Relaxed structures: R-3m KErS2(10-14) on F-43m GaAs(110)

2 cells of KErS2(10-14) on 3 of GaAs(110), with [1-210] along [1-10]; the film is strained by +0.4% and −1.4% in the plane and +0.5% along its normal. The learned potential PET-MAD placed the film on the substrate, for up to three pairs of terminations. DFT then relaxed up to 6 Å on each side of the interface, with the rest of the substrate held and the rest of the film rigid, and the same atoms of each slab alone.

The interface (36 As, 14 Er, 36 Ga, 14 K and 28 S atoms), relaxed in r2SCAN+rVV10:
128
Lattice="3.9949 0 0 0 16.9491 0 0 0 56" pbc="T T F"
As 3.987 1.229 6.503
As 3.987 6.878 6.503
As 3.987 12.528 6.503
Ga 1.99 2.421 7.172
Ga 1.99 8.071 7.172
Ga 1.99 13.72 7.172
Ga 3.994 0.015 8.656
Ga 3.994 5.665 8.656
Ga 3.994 11.314 8.656
As 1.995 4.246 8.756
As 1.995 9.896 8.756
As 1.995 15.546 8.756
As 3.994 1.387 10.722
As 3.994 7.037 10.722
As 3.994 12.687 10.722
Ga 1.997 2.811 10.753
Ga 1.997 8.46 10.753
Ga 1.997 14.11 10.753
Ga 0 0 12.735
As 1.998 4.237 12.735
Ga 0 5.65 12.735
As 1.998 9.887 12.735
Ga 0 11.299 12.735
As 1.998 15.537 12.735
As 0 1.412 14.732
Ga 1.998 2.825 14.732
As 0 7.062 14.732
Ga 1.998 8.475 14.732
As 0 12.712 14.732
Ga 1.998 14.124 14.732
Ga 0 0 16.73
As 1.998 4.237 16.73
Ga 0 5.65 16.73
As 1.998 9.887 16.73
Ga 0 11.299 16.73
As 1.998 15.537 16.73
As 0 1.412 18.727
Ga 1.998 2.825 18.727
As 0 7.062 18.727
Ga 1.998 8.475 18.727
As 0 12.712 18.727
Ga 1.998 14.124 18.727
Ga 0 0 20.725
As 1.998 4.237 20.725
Ga 0 5.65 20.725
As 1.998 9.887 20.725
Ga 0 11.299 20.725
As 1.998 15.537 20.725
As 0 1.412 22.722
Ga 1.998 2.825 22.722
As 0 7.062 22.722
Ga 1.998 8.475 22.722
As 0 12.712 22.722
Ga 1.998 14.124 22.722
Ga 0.001 5.582 24.614
As 1.998 4.219 24.671
As 1.997 9.981 24.677
Ga 0 16.908 24.744
Ga 0 11.399 24.836
As 1.997 15.461 24.802
As 0.001 7.092 26.494
Ga 1.998 8.446 26.525
As 0 1.466 26.689
Ga 1.997 2.844 26.675
Ga 1.997 14.141 26.938
As 3.995 12.649 27.048
Ga 0 5.391 28.138
Ga 0 0.141 28.728
As 1.997 4.198 28.708
As 1.998 9.376 28.713
Ga 0.001 10.716 28.809
As 1.997 15.661 28.874
S 0 1.497 30.745
K 1.998 12.988 30.973
S 0 10.641 31.323
Er 1.998 8.713 31.588
Er 1.998 16.771 31.569
K 2 4.278 31.718
S 0.001 6.881 31.755
S 0 15.04 31.985
S 1.998 0.279 34.239
S 1.998 8.763 34.288
K 0 11.227 34.438
Er 0.001 6.924 34.507
K 0 2.608 34.576
Er 0 15.332 34.576
S 1.998 5.052 34.732
S 1.998 13.529 34.802
S 0.001 6.999 37.257
S 0.001 15.473 37.257
K 1.998 0.865 37.467
Er 1.998 5.103 37.467
K 1.998 9.34 37.467
Er 1.998 13.577 37.467
S 3.994 3.205 37.68
S 3.994 11.679 37.68
S 1.998 5.183 40.185
S 1.998 13.658 40.185
Er 0 3.287 40.395
K 0.001 7.524 40.396
Er 0 11.761 40.395
K 0.001 15.998 40.396
S 1.997 1.389 40.609
S 1.997 9.863 40.609
S 0.001 3.367 43.114
S 0.001 11.842 43.114
Er 1.998 1.471 43.324
K 1.998 5.708 43.324
Er 1.998 9.945 43.324
K 1.998 14.182 43.324
S 3.994 8.047 43.538
S 3.994 16.522 43.538
S 1.998 1.488 46.105
S 1.998 9.963 46.105
K 0.002 3.827 46.303
Er 0 8.121 46.302
K 0.002 12.301 46.303
Er 0 16.596 46.302
S 1.997 6.217 46.387
S 1.997 14.692 46.387
Er 1.997 6.113 49.033
Er 1.997 14.588 49.033
S 0.003 8.022 49.056
S 0.003 16.496 49.056
K 2.003 1.965 49.429
S 0.002 4.383 49.428
K 2.003 10.439 49.429
S 0.002 12.858 49.428

The strained slab of R-3m KErS2(10-14) alone (14 Er, 14 K and 28 S atoms), relaxed in r2SCAN+rVV10:
56
Lattice="3.9949 0 0 0 16.9491 0 0 0 32" pbc="T T F"
S 0.002 2.062 7.032
K 2 4.524 7.007
S 0.001 10.537 7.032
K 1.999 12.999 7.006
Er 1.999 0.358 7.448
S 0.002 6.956 7.415
Er 1.999 8.832 7.448
S 0.002 15.431 7.415
S 1.999 0.266 10.043
S 1.999 8.741 10.043
K 0.001 2.685 10.137
Er 0.001 6.863 10.143
K 0.002 11.16 10.138
Er 0.001 15.338 10.143
S 1.999 5.048 10.337
S 1.999 13.523 10.337
S 0.001 6.959 12.868
S 0.001 15.434 12.868
K 1.998 0.825 13.078
Er 1.998 5.063 13.078
K 1.998 9.3 13.078
Er 1.998 13.537 13.078
S 3.994 3.165 13.291
S 3.994 11.639 13.291
S 1.998 5.143 15.797
S 1.998 13.618 15.797
Er 0 3.247 16.007
K 0 7.484 16.007
Er 0 11.721 16.007
K 0 15.959 16.007
S 1.997 1.349 16.22
S 1.997 9.823 16.22
S 0.001 3.327 18.726
S 0.001 11.802 18.726
Er 1.998 1.431 18.936
K 1.998 5.668 18.936
Er 1.998 9.905 18.936
K 1.998 14.143 18.936
S 3.994 8.008 19.149
S 3.994 16.482 19.149
S 1.998 1.448 21.716
S 1.998 9.923 21.716
K 0.002 3.787 21.914
Er 0 8.082 21.914
K 0.002 12.261 21.914
Er 0 16.556 21.914
S 1.997 6.178 21.998
S 1.997 14.652 21.998
Er 1.997 6.073 24.644
Er 1.997 14.548 24.644
S 0.002 7.982 24.667
S 0.002 16.456 24.667
K 2.002 1.925 25.04
S 0.001 4.344 25.04
K 2.002 10.399 25.04
S 0.001 12.818 25.04
